Relaxed point defects in Y6Zr21C26 (Fm-3m)

Each is one defect in a periodic cell, named by the atoms that it adds and removes. Nearby atoms may have rearranged, and its site needn't be the most stable one. Unless it was free, the lattice is the bulk crystal's, which may come from another functional.

One interstitial H atom (C26HY6Zr21), relaxed in PBEsol with the lattice free:
54
Lattice="7.1008 0 -7.1008 -7.1008 -7.1008 0 0 7.1008 -7.1008" pbc="T T T"
C -2.414 0 -11.785
Y 0.006 0 -11.765
C 0.006 2.42 -11.785
Zr 2.386 2.38 -11.825
Zr 4.728 4.721 -11.825
C -2.359 -2.365 -9.47
Zr 0.006 -2.357 -9.461
C -4.675 0 -9.524
Zr -2.35 0 -9.461
Zr 2.363 0 -9.461
C -2.359 2.366 -9.47
Zr 0.006 2.357 -9.461
C 2.372 2.366 -9.47
Zr 4.728 2.38 -9.484
C 0.006 4.681 -9.524
Zr 2.386 4.721 -9.484
C 0.006 0 -9.414
C -2.414 -4.681 -7.104
Y 0.006 -4.661 -7.104
C -4.675 -2.42 -7.104
Zr -2.35 -2.357 -7.104
Zr 2.363 -2.357 -7.104
C 0.006 -2.31 -7.104
H -7.094 0 -7.104
Y -4.655 0 -7.104
C -2.304 0 -7.104
Zr 0.006 0 -7.104
C 2.317 0 -7.104
Y 4.668 0 -7.104
C 0.006 2.31 -7.104
C -4.675 2.42 -7.104
Zr -2.35 2.357 -7.104
Zr 2.363 2.357 -7.104
C -2.414 4.681 -7.104
Y 0.006 4.661 -7.104
C 0.006 0 -4.794
Zr -2.373 -4.721 -4.724
C -7.094 -2.42 -4.684
Zr -4.715 -2.379 -4.724
C -2.359 -2.365 -4.738
Zr 0.006 -2.357 -4.747
C 2.372 -2.365 -4.738
C -4.675 0 -4.684
Zr -2.35 0 -4.747
Zr 2.363 0 -4.747
C -2.359 2.366 -4.738
Zr 0.006 2.357 -4.747
C 2.372 2.366 -4.738
C -7.094 -4.681 -2.423
Zr -4.715 -4.721 -2.383
C -4.729 -2.365 -2.369
Zr -2.373 -2.379 -2.383
C -2.414 0 -2.423
Y 0.006 0 -2.443
